Relaxed structures from a DFT study of these cases:
- an O vacancy near the interface of amorphous HfO2 on amorphous InGa3Zn2O8
- an O vacancy with added F near the interface of amorphous HfO2 on amorphous InGa3Zn2O8

They can include metastable forms and reference structures, such as a clean host or a free molecule. Learned potentials proposed many of the starting structures, and made any amorphous part.

A periodic cell (FGa30Hf40In10O159Zn20, charge +1), relaxed in r2SCAN:
260
Lattice="11 0 0 0 11 0 0 0 25.96" pbc="T T T"
Ga 0.853 4.872 0.161
O 0.621 1.375 0.418
Ga 1.793 9.375 0.54
O 4.271 0.006 0.67
O 4.49 5.761 0.738
O 0.517 8.069 0.826
O 3.428 8.475 0.919
Zn 4.737 1.911 0.969
O 10.241 5.843 0.953
In 9.734 2.47 1.12
O 7.674 10.002 1.295
Zn 7.261 0.88 1.695
O 1.796 5.516 1.674
O 7.163 5.858 1.669
Zn 7.056 7.985 1.75
In 9.765 9.851 1.805
O 1.024 10.375 1.938
Zn 5.679 4.583 2.014
Ga 1.393 1.3 2.148
Ga 4.482 9.784 2.101
O 3.134 2.051 2.186
O 6.184 2.629 2.156
Ga 0.481 6.784 2.267
O 9.001 7.821 2.287
In 3.453 6.776 2.435
O 9.332 0.881 2.489
O 0.568 3.044 2.474
Ga 8.862 5.611 2.496
O 8.883 3.725 2.619
Zn 2.55 3.861 2.698
O 5.239 8.081 2.847
O 5.761 0.062 2.991
O 1.688 7.843 3.183
O 4.21 4.855 3.345
O 3.32 10.196 3.486
Zn 7.468 2.902 3.644
O 10.531 5.842 3.574
Zn 4.083 1.052 3.677
Ga 1.478 9.658 3.716
Ga 0.107 4.113 3.948
O 10.3 9.654 3.985
O 1.14 0.757 4.071
O 8.078 6.096 4.225
In 9.043 7.959 4.424
In 10.06 0.833 4.516
Ga 6.725 10.638 4.476
O 1.832 4.409 4.627
Ga 5.476 7.811 4.698
O 7.083 8.875 4.72
O 3.556 6.91 4.794
O 7.996 0.979 4.941
Ga 3.496 5.05 5.103
O 3.681 2.034 5.236
O 10.232 3.057 5.179
O 6.59 3.589 5.182
Ga 7.296 5.205 5.58
O 1.614 9.309 5.596
O 5.894 6.374 5.786
O 5.841 0.251 5.978
In 1.943 1.165 5.971
Ga 2.751 7.986 6.047
Zn 5.019 2.909 6.22
O 4.553 8.677 6.317
O 9.686 7.906 6.397
O 10.791 0.318 6.558
Zn 10.972 9.306 6.618
Ga 7.436 1.114 6.761
O 3.731 4.576 6.928
Ga 10.502 3.285 6.982
Ga 4.716 10.358 7.089
O 8.232 5.205 7.224
O 1.217 2.611 7.265
Zn 5.474 7.23 7.415
O 3.008 10.974 7.378
O 2.1 7.136 7.544
O 9.078 2.235 7.6
O 6.302 2.339 7.579
Zn 1.781 5.144 7.631
Ga 8.877 6.91 7.682
O 8.256 10.719 7.771
O 10.925 4.714 8.108
Ga 9.9 0.51 8.224
O 7.247 7.71 8.218
In 7.713 3.589 8.644
O 0.326 9.748 8.63
O 5.704 10.409 8.621
Ga 2.144 10.236 8.848
O 4.535 6.622 8.932
Ga 7.35 9.474 8.887
Zn 1.847 2.479 9.013
Ga 4.253 4.603 8.971
O 10.008 7.013 9.143
Zn 5.479 1.481 9.222
O 3.855 2.774 9.153
Ga 2.726 7.254 9.365
O 3.399 9.052 9.486
O 6.09 4.641 9.576
O 2.507 5.322 9.623
Ga 10.294 5.331 9.837
O 1.977 0.645 9.96
O 9.912 0.948 10.034
Ga 10.643 8.615 10.017
O 7.165 2.061 10.096
O 8.874 9.339 10.136
In 6.29 6.669 10.185
O 8.978 4.098 10.302
O 1.27 7.735 10.535
O 6.38 8.828 10.504
Ga 4.746 9.803 10.663
O 4.843 0.614 10.828
O 1.284 2.982 10.774
Ga 8.311 0.956 11.012
F 8.155 6.803 11.038
Zn 0.498 0.396 11.127
In 3.323 1.907 11.246
Zn 7.336 3.541 11.533
Ga 1.953 4.679 11.453
O 0.104 5.203 11.487
O 3.674 3.943 11.684
Ga 7.911 8.911 11.695
O 0.078 9.551 11.829
O 5.144 6.625 11.894
In 10.323 3.122 12.019
O 7.64 10.727 12.218
Ga 1.151 7.988 12.444
O 4.399 9.228 12.355
O 8.403 2.127 12.477
Ga 4.812 5.01 12.561
O 10.995 1.251 12.794
O 2.15 6.288 12.797
O 2.813 0.868 12.961
O 6.351 4.128 12.996
Zn 5.694 8.03 13.189
O 1.334 3.687 13.288
O 10.601 7.346 13.336
O 7.621 8.136 13.282
Zn 10.414 10.384 13.465
Zn 3.457 10.152 13.648
O 9.755 4.187 13.784
Hf 0.283 5.503 13.823
Hf 7.408 0.827 14.092
Hf 1.554 1.891 14.105
O 2.076 8.577 14.054
O 4.339 5.214 14.386
Zn 8.948 7.407 14.502
O 5.713 2.024 14.705
Hf 3.191 6.904 14.697
O 8.943 10.693 14.697
O 4.929 7.938 14.958
O 0.575 10.834 15.045
Hf 5.807 4.015 15.056
O 6.145 10.609 15.243
O 8.449 2.151 15.329
O 1.671 5.643 15.339
O 3.002 2.386 15.497
O 3.332 10.522 15.535
O 7.383 5.081 15.595
O 10.109 5.946 15.576
O 0.344 2.252 15.715
Hf 9.186 4.084 15.807
Hf 9.94 0.86 16.093
Hf 4.596 0.971 16.109
O 7.983 7.922 16.102
Hf 1.57 9.453 16.153
Hf 6.182 8.859 16.417
O 2.704 7.652 16.59
O 0.005 8.105 16.684
O 5.439 3.955 17.028
Hf 1.827 2.997 17.138
O 10.975 4.135 17.068
Hf 0.71 6.208 17.066
O 5.502 7.184 17.537
O 10.145 10.386 17.472
O 5.952 1.208 17.594
O 8.464 4.271 17.712
Hf 9.15 8.499 17.718
Hf 6.867 5.618 17.803
O 9.519 1.835 17.869
O 3.504 1.884 17.881
O 4.953 9.714 17.911
O 7.506 9.7 17.882
O 2.162 10.087 17.889
O 2.203 4.829 18.002
Hf 3.696 8.08 18.425
O 1.048 1.778 18.526
O 8.256 6.855 18.659
Hf 5.281 2.842 18.794
Hf 10.064 3.651 18.904
O 10.767 5.777 18.901
O 1.668 7.519 18.977
Hf 10.074 0.415 19.237
Hf 6.411 10.94 19.199
Hf 2.68 0.505 19.306
O 6.102 4.76 19.427
O 10.144 8.456 19.527
O 3.85 6.453 19.655
O 6.919 2.099 19.785
Hf 1.788 5.626 19.912
O 4.631 0.939 19.98
O 3.265 9.422 20.084
O 8.36 10.813 20.1
O 0.782 10.796 20.165
O 0.742 3.902 20.318
O 8.871 4.538 20.274
O 9.878 2.08 20.441
O 4.187 3.453 20.421
Hf 9.468 6.52 20.436
Hf 0.975 8.782 20.497
O 6.133 9.757 20.91
O 2.364 1.606 21.12
Hf 4.74 5.336 21.172
Hf 7.594 3.278 21.268
O 0.407 6.804 21.262
O 8.054 7.703 21.306
Hf 0.562 2.29 21.527
O 2.66 5.615 21.739
Hf 8.091 9.648 21.792
Hf 4.37 9.064 21.859
O 10.257 9.49 21.919
Hf 4.209 2.02 21.987
O 6.633 4.923 21.983
O 5.281 7.197 22.005
O 2.275 8.46 22.146
O 6.22 2.161 22.499
O 9.133 5.747 22.491
O 4.236 10.981 22.524
O 8.705 2.811 22.905
O 4.23 3.98 22.89
Hf 7.225 6.705 22.937
O 0.491 3.478 23.127
Hf 1.619 6.785 23.066
O 0.421 0.947 23.234
O 7.135 8.748 23.452
O 8.654 10.772 23.486
Hf 10.647 10.165 23.727
Hf 9.673 4.365 23.828
O 3.165 1.733 24.023
O 0.318 8.223 23.968
O 4.243 8.94 24.016
Hf 7.103 2.233 24.398
O 3.077 6.367 24.409
O 0.287 5.808 24.506
O 5.762 5.981 24.455
Hf 3.922 10.881 24.558
O 6.07 0.341 24.703
Hf 1.266 2.177 24.677
O 8.419 6.712 24.742
Hf 4.123 4.494 24.766
O 8.017 3.991 24.99
O 1.908 10.34 24.96
Hf 7.477 9.959 25.125
Hf 4.607 7.472 25.346
O 5.42 3.035 25.413
Hf 10.17 7.38 25.395
O 10.656 3.511 25.528
O 2.316 3.834 25.474
O 9.597 9.449 25.507
Zn 7.199 5.53 25.767
O 8.208 1.365 25.902
O 6.256 8.412 25.952

A periodic cell (FGa30Hf40In10O159Zn20, charge +1), relaxed in r2SCAN:
260
Lattice="11 0 0 0 11 0 0 0 25.96" pbc="T T T"
O 6.264 8.393 0.002
Ga 0.855 4.84 0.183
O 0.615 1.323 0.38
Ga 1.794 9.353 0.545
O 4.502 5.731 0.733
O 4.27 10.978 0.663
O 0.486 8.077 0.843
O 10.26 5.828 0.949
O 3.425 8.445 0.907
Zn 4.758 1.877 0.976
In 9.729 2.423 1.085
O 7.686 9.953 1.315
Zn 7.271 0.838 1.707
O 1.813 5.502 1.675
O 7.165 5.843 1.698
Zn 7.065 7.955 1.764
In 9.778 9.796 1.811
O 1.039 10.363 1.943
Ga 1.395 1.282 2.125
O 6.207 2.604 2.134
Zn 5.69 4.559 2.053
Ga 4.485 9.757 2.087
O 3.148 2.014 2.177
Ga 0.493 6.769 2.27
O 9.007 7.768 2.326
O 0.583 3.021 2.386
In 3.453 6.75 2.444
O 9.329 0.844 2.467
Ga 8.884 5.6 2.506
O 8.898 3.711 2.551
Zn 2.605 3.828 2.688
O 5.218 8.06 2.844
O 5.76 0.041 2.985
O 1.701 7.84 3.164
O 4.223 4.873 3.365
O 3.34 10.144 3.489
Zn 7.537 2.861 3.601
O 10.575 5.792 3.563
Zn 4.046 0.996 3.691
Ga 1.498 9.65 3.725
Ga 0.139 4.058 3.879
O 10.294 9.618 3.982
O 1.161 0.743 4.071
O 8.158 6.03 4.271
In 10.071 0.773 4.489
In 9.039 7.932 4.472
Ga 6.729 10.622 4.467
O 1.873 4.251 4.574
Ga 5.432 7.853 4.69
O 7.08 8.857 4.702
O 8.013 0.929 4.947
O 3.464 6.873 4.861
O 10.213 2.946 5.025
O 6.606 3.515 5.106
Ga 3.454 5.022 5.142
O 3.679 1.948 5.264
Ga 7.198 5.163 5.52
O 1.604 9.311 5.595
O 5.878 6.405 5.701
O 5.862 0.201 5.992
In 1.896 1.232 6.008
Ga 2.738 8.005 6.091
Zn 5.055 2.876 6.158
O 4.55 8.667 6.33
O 9.698 7.88 6.454
O 10.796 0.303 6.559
Zn 10.988 9.294 6.66
Ga 7.443 1.073 6.762
Ga 10.411 3.346 6.794
O 4.056 4.506 6.83
Ga 4.72 10.349 7.113
O 7.933 5.16 7.242
O 1.041 2.642 7.309
O 10.51 5.093 7.324
O 3.018 0.004 7.397
Zn 5.616 7.213 7.378
O 6.287 2.281 7.574
O 9.058 2.268 7.569
Ga 9.118 6.567 7.589
O 2.003 7.39 7.671
O 8.286 10.711 7.806
Zn 1.012 5.773 8.142
Ga 9.911 0.581 8.204
O 7.356 7.578 8.281
In 7.654 3.588 8.64
O 5.74 10.308 8.636
O 0.354 9.791 8.665
Ga 4.181 4.649 8.753
O 4.489 6.654 8.848
Ga 7.425 9.373 8.847
Ga 2.162 10.328 8.885
Zn 1.748 2.64 9.018
O 3.751 2.859 9.144
Zn 5.418 1.548 9.173
O 10.145 6.902 9.199
Ga 2.791 7.37 9.42
O 6 4.646 9.549
O 2.355 5.431 9.572
O 3.402 9.15 9.578
O 1.912 0.767 9.955
O 9.876 0.949 10.037
Ga 10.709 8.675 10.04
O 7.116 2.097 10.104
In 6.24 6.663 10.12
O 8.912 9.235 10.172
O 8.895 4.101 10.376
Ga 9.702 5.723 10.53
O 6.435 8.789 10.511
O 1.302 7.783 10.597
Ga 4.838 9.867 10.633
O 4.79 0.685 10.739
O 1.153 3.13 10.777
Ga 8.288 1.022 11.004
Zn 0.471 0.434 11.14
F 8.171 6.59 11.137
In 3.283 1.986 11.21
Ga 1.872 4.798 11.422
Zn 7.252 3.524 11.553
O 3.565 4.018 11.683
O -0.001 5.301 11.698
Ga 7.896 9.036 11.728
O 5.131 6.655 11.859
O 0.087 9.592 11.853
In 10.321 3.128 12.095
O 7.582 10.8 12.202
O 4.547 9.355 12.365
O 8.392 2.154 12.497
Ga 4.753 5.045 12.537
Ga 1.155 8.029 12.493
O 0.006 1.262 12.828
O 2.128 6.308 12.813
O 2.834 0.927 12.934
O 6.273 4.14 12.993
Zn 5.711 8.036 13.18
O 7.652 8.115 13.23
O 1.283 3.696 13.354
O 10.611 7.401 13.401
Zn 10.419 10.4 13.488
Zn 3.502 10.21 13.628
O 9.715 4.221 13.831
Hf 0.271 5.522 13.897
O 2.131 8.619 14.039
Hf 7.403 0.866 14.119
Hf 1.587 1.907 14.134
O 4.31 5.253 14.372
Zn 8.971 7.486 14.53
O 5.723 2.053 14.727
Hf 3.199 6.94 14.718
O 8.93 10.709 14.693
O 4.951 7.953 14.95
Hf 5.752 4.044 15.071
O 0.558 10.815 15.056
O 8.464 2.164 15.349
O 6.146 10.633 15.262
O 1.68 5.687 15.378
O 3.037 2.445 15.508
O 3.321 10.578 15.519
O 7.336 5.098 15.614
O 10.088 5.973 15.627
O 0.399 2.205 15.768
Hf 9.143 4.116 15.834
Hf 9.942 0.863 16.108
Hf 4.598 0.999 16.13
O 7.981 7.968 16.097
Hf 1.585 9.471 16.164
Hf 6.171 8.883 16.436
O 2.733 7.697 16.599
O 0.015 8.128 16.7
O 5.405 3.957 17.042
O 10.962 4.136 17.063
Hf 0.699 6.225 17.101
Hf 1.829 3.005 17.165
O 5.495 7.194 17.545
O 10.113 10.396 17.491
O 5.952 1.212 17.614
O 8.436 4.271 17.734
Hf 9.142 8.506 17.735
Hf 6.845 5.624 17.827
O 9.521 1.843 17.881
O 3.497 1.881 17.894
O 4.936 9.725 17.919
O 7.489 9.694 17.913
O 2.142 10.127 17.892
O 2.192 4.838 18.02
Hf 3.696 8.082 18.447
O 1.043 1.805 18.571
O 8.245 6.857 18.657
Hf 5.274 2.843 18.815
Hf 10.06 3.654 18.913
O 10.753 5.774 18.91
O 1.661 7.517 18.975
Hf 6.407 10.945 19.228
Hf 10.065 0.424 19.255
Hf 2.671 0.513 19.329
O 6.079 4.764 19.441
O 10.139 8.45 19.537
O 3.845 6.461 19.68
O 6.917 2.095 19.797
Hf 1.784 5.627 19.933
O 4.627 0.939 19.994
O 3.25 9.425 20.089
O 8.358 10.813 20.122
O 0.77 10.796 20.179
O 0.728 3.91 20.33
O 8.856 4.538 20.273
O 4.176 3.446 20.435
Hf 9.463 6.512 20.449
O 9.854 2.09 20.458
Hf 0.968 8.78 20.513
O 6.131 9.749 20.929
O 2.357 1.609 21.138
Hf 4.74 5.323 21.194
Hf 7.61 3.26 21.285
O 0.408 6.797 21.266
O 8.045 7.689 21.309
Hf 0.552 2.292 21.535
O 2.658 5.596 21.754
Hf 8.095 9.632 21.808
Hf 4.363 9.046 21.867
O 10.262 9.469 21.931
Hf 4.205 2.012 22.006
O 6.638 4.902 21.992
O 5.288 7.182 22.02
O 2.276 8.442 22.149
O 6.223 2.14 22.5
O 9.14 5.732 22.484
O 4.221 10.963 22.521
O 8.704 2.807 22.929
O 4.237 3.971 22.904
Hf 7.232 6.681 22.948
O 0.477 3.476 23.13
Hf 1.622 6.766 23.081
O 0.42 0.933 23.227
O 7.177 8.715 23.481
O 8.659 10.763 23.488
Hf 10.653 10.151 23.741
Hf 9.656 4.37 23.86
O 3.164 1.715 24.022
O 0.322 8.204 23.973
O 4.26 8.92 24.013
Hf 7.098 2.2 24.401
O 3.087 6.352 24.411
O 0.301 5.788 24.515
O 5.779 5.96 24.463
Hf 3.915 10.858 24.556
O 6.059 0.312 24.691
Hf 1.262 2.169 24.667
O 8.447 6.614 24.745
Hf 4.129 4.474 24.789
O 8.021 3.937 25.04
O 1.907 10.297 24.951
Hf 7.484 9.953 25.143
Hf 4.619 7.451 25.35
O 5.418 3.001 25.405
Hf 10.175 7.353 25.394
O 10.662 3.489 25.523
O 2.32 3.812 25.481
O 9.589 9.417 25.502
Zn 7.192 5.482 25.797
O 8.199 1.284 25.886

A periodic cell (FGa30Hf40In10O159Zn20, charge +2, net moment 1 μB), relaxed in r2SCAN:
260
Lattice="11 0 0 0 11 0 0 0 25.96" pbc="T T T"
O 6.304 8.405 0.04
Ga 0.855 4.837 0.186
O 0.595 1.316 0.387
Ga 1.798 9.344 0.549
O 4.52 5.739 0.741
O 4.291 10.984 0.658
O 0.443 8.108 0.877
O 3.435 8.445 0.9
Zn 4.732 1.898 0.958
O 10.251 5.84 0.97
In 9.73 2.408 1.093
O 7.625 9.979 1.298
Zn 7.217 0.863 1.704
O 1.821 5.504 1.668
O 7.178 5.838 1.69
Zn 7.061 7.905 1.767
In 9.818 9.778 1.799
O 1.074 10.37 1.946
Ga 1.401 1.288 2.128
O 6.206 2.598 2.133
Zn 5.696 4.555 2.063
Ga 4.494 9.764 2.079
O 3.15 2.023 2.174
Ga 0.518 6.761 2.278
O 8.941 7.82 2.311
O 9.29 0.794 2.449
O 0.573 3.019 2.395
In 3.473 6.751 2.447
O 8.874 3.684 2.547
Ga 8.894 5.566 2.511
Zn 2.615 3.835 2.695
O 5.239 8.072 2.836
O 5.788 0.06 2.978
O 1.726 7.845 3.15
O 4.236 4.878 3.365
O 3.37 10.152 3.494
Zn 7.542 2.836 3.639
O 10.574 5.796 3.56
Zn 4.055 1.009 3.696
Ga 1.521 9.654 3.727
Ga 0.157 4.061 3.899
O 10.305 9.603 3.96
O 1.162 0.742 4.067
O 8.155 6.034 4.25
In 10.075 0.758 4.493
In 9.033 7.936 4.478
Ga 6.738 10.637 4.48
O 1.889 4.279 4.563
Ga 5.432 7.87 4.696
O 7.085 8.873 4.697
O 8.015 0.959 4.937
O 3.482 6.89 4.855
O 10.217 2.946 5.023
O 6.58 3.536 5.094
Ga 3.473 5.037 5.149
O 3.671 1.961 5.261
Ga 7.201 5.17 5.517
O 1.614 9.312 5.588
O 5.893 6.423 5.699
O 5.866 0.222 5.991
In 1.897 1.222 6.016
Ga 2.754 8.013 6.101
Zn 5.046 2.879 6.174
O 4.562 8.679 6.33
O 9.707 7.879 6.447
O 10.798 0.293 6.545
Zn 0.007 9.282 6.674
Ga 7.456 1.087 6.774
Ga 10.412 3.348 6.799
O 4.063 4.52 6.831
Ga 4.732 10.358 7.12
O 7.943 5.16 7.23
O 1.036 2.63 7.311
O 10.52 5.097 7.316
O 3.025 0.003 7.396
Zn 5.629 7.216 7.384
O 6.293 2.293 7.574
O 9.058 2.265 7.565
Ga 9.122 6.572 7.592
O 2.005 7.405 7.672
O 8.298 10.709 7.791
Ga 9.923 0.574 8.204
Zn 1.005 5.79 8.159
O 7.371 7.581 8.279
In 7.659 3.599 8.644
O 5.757 10.321 8.634
O 0.359 9.805 8.663
Ga 4.183 4.66 8.762
O 4.495 6.665 8.847
Ga 7.436 9.377 8.846
Ga 2.173 10.337 8.895
Zn 1.753 2.652 9.019
O 3.755 2.867 9.138
Zn 5.424 1.562 9.178
O 10.16 6.906 9.194
Ga 2.8 7.38 9.423
O 6.005 4.657 9.547
O 2.361 5.442 9.574
O 3.416 9.159 9.577
O 1.918 0.777 9.957
O 9.881 0.955 10.033
Ga 10.717 8.688 10.045
O 7.121 2.107 10.105
In 6.245 6.671 10.127
O 8.919 9.242 10.17
O 8.899 4.113 10.375
Ga 9.709 5.734 10.533
O 6.441 8.796 10.508
O 1.31 7.797 10.597
Ga 4.847 9.874 10.639
O 4.793 0.692 10.736
O 1.159 3.14 10.777
Ga 8.294 1.031 11.002
Zn 0.476 0.448 11.143
F 8.18 6.606 11.135
In 3.288 1.995 11.21
Ga 1.879 4.806 11.427
Zn 7.26 3.532 11.559
O 3.575 4.027 11.676
O 0.004 5.311 11.7
Ga 7.902 9.045 11.728
O 5.134 6.665 11.864
O 0.094 9.602 11.851
In 10.328 3.137 12.096
O 7.586 10.81 12.199
O 4.555 9.365 12.371
O 8.402 2.161 12.496
Ga 4.76 5.052 12.538
Ga 1.163 8.04 12.495
O 0.017 1.273 12.833
O 2.133 6.32 12.814
O 2.847 0.939 12.94
O 6.281 4.149 13
Zn 5.718 8.044 13.184
O 7.657 8.126 13.231
O 1.294 3.711 13.353
O 10.619 7.414 13.404
Zn 10.424 10.407 13.487
Zn 3.506 10.219 13.631
O 9.723 4.228 13.833
Hf 0.276 5.534 13.897
O 2.138 8.628 14.044
Hf 7.409 0.874 14.117
Hf 1.598 1.924 14.132
O 4.312 5.258 14.372
Zn 8.977 7.502 14.527
O 5.731 2.06 14.729
Hf 3.205 6.946 14.717
O 8.933 10.715 14.691
O 4.958 7.958 14.955
Hf 5.752 4.051 15.073
O 0.556 10.81 15.06
O 8.474 2.172 15.348
O 6.151 10.642 15.268
O 1.685 5.694 15.379
O 3.05 2.46 15.511
O 3.325 10.586 15.524
O 7.335 5.106 15.623
O 10.093 5.983 15.63
O 0.418 2.2 15.775
Hf 9.142 4.128 15.831
Hf 9.948 0.868 16.104
Hf 4.603 1.007 16.126
O 7.987 7.978 16.098
Hf 1.591 9.476 16.163
Hf 6.178 8.888 16.434
O 2.738 7.699 16.603
O 0.022 8.133 16.709
O 5.41 3.965 17.051
O 10.966 4.14 17.061
Hf 0.704 6.23 17.097
Hf 1.835 3.009 17.165
O 10.112 10.402 17.493
O 5.951 1.218 17.62
O 5.501 7.198 17.551
O 8.442 4.277 17.738
Hf 9.148 8.511 17.733
Hf 6.848 5.626 17.83
O 9.527 1.849 17.88
O 3.496 1.883 17.898
O 4.943 9.727 17.931
O 7.493 9.699 17.918
O 2.145 10.129 17.898
O 2.195 4.84 18.027
Hf 3.705 8.082 18.443
O 1.042 1.816 18.586
O 8.254 6.861 18.66
Hf 5.273 2.848 18.815
Hf 10.066 3.659 18.906
O 10.765 5.777 18.916
O 1.669 7.518 18.984
Hf 6.405 10.945 19.22
Hf 10.07 0.433 19.25
Hf 2.667 0.518 19.327
O 6.089 4.761 19.453
O 10.146 8.453 19.544
O 3.853 6.462 19.685
O 6.913 2.095 19.804
Hf 1.791 5.628 19.933
O 4.622 0.944 20.004
O 3.252 9.421 20.097
O 8.363 10.815 20.121
O 0.769 10.799 20.184
O 0.728 3.919 20.348
O 8.861 4.544 20.273
O 4.167 3.454 20.434
Hf 9.473 6.517 20.441
O 9.845 2.097 20.463
Hf 0.978 8.783 20.509
O 6.136 9.753 20.936
O 2.35 1.611 21.146
Hf 4.746 5.327 21.189
Hf 7.619 3.266 21.27
O 0.414 6.807 21.277
O 8.051 7.691 21.312
Hf 0.546 2.299 21.533
O 2.665 5.61 21.764
Hf 8.103 9.635 21.791
Hf 4.369 9.049 21.86
O 10.263 9.472 21.943
Hf 4.196 2.011 21.991
O 6.641 4.902 22.002
O 5.297 7.184 22.026
O 2.277 8.454 22.17
O 6.215 2.152 22.503
O 9.146 5.729 22.486
O 4.209 10.963 22.522
O 8.69 2.809 22.937
O 4.233 3.972 22.905
Hf 7.239 6.676 22.935
O 0.466 3.474 23.143
Hf 1.619 6.777 23.078
O 0.419 0.934 23.236
O 7.183 8.715 23.487
O 8.655 10.78 23.483
Hf 10.656 10.153 23.743
Hf 9.655 4.367 23.864
O 3.156 1.718 24.033
O 0.316 8.207 23.995
O 4.291 8.923 24.024
Hf 7.079 2.199 24.378
O 3.092 6.369 24.431
O 0.302 5.793 24.533
O 5.786 5.966 24.47
Hf 3.904 10.862 24.55
O 6.05 0.322 24.665
Hf 1.254 2.17 24.67
O 8.447 6.589 24.747
Hf 4.121 4.475 24.782
O 1.907 10.29 24.956
O 8.035 3.899 25.074
Hf 7.483 9.974 25.09
Hf 4.622 7.447 25.342
O 5.417 3.01 25.4
Hf 10.163 7.348 25.401
O 10.659 3.49 25.538
O 2.32 3.813 25.483
O 9.565 9.425 25.517
Zn 7.189 5.451 25.789
O 8.156 1.24 25.918
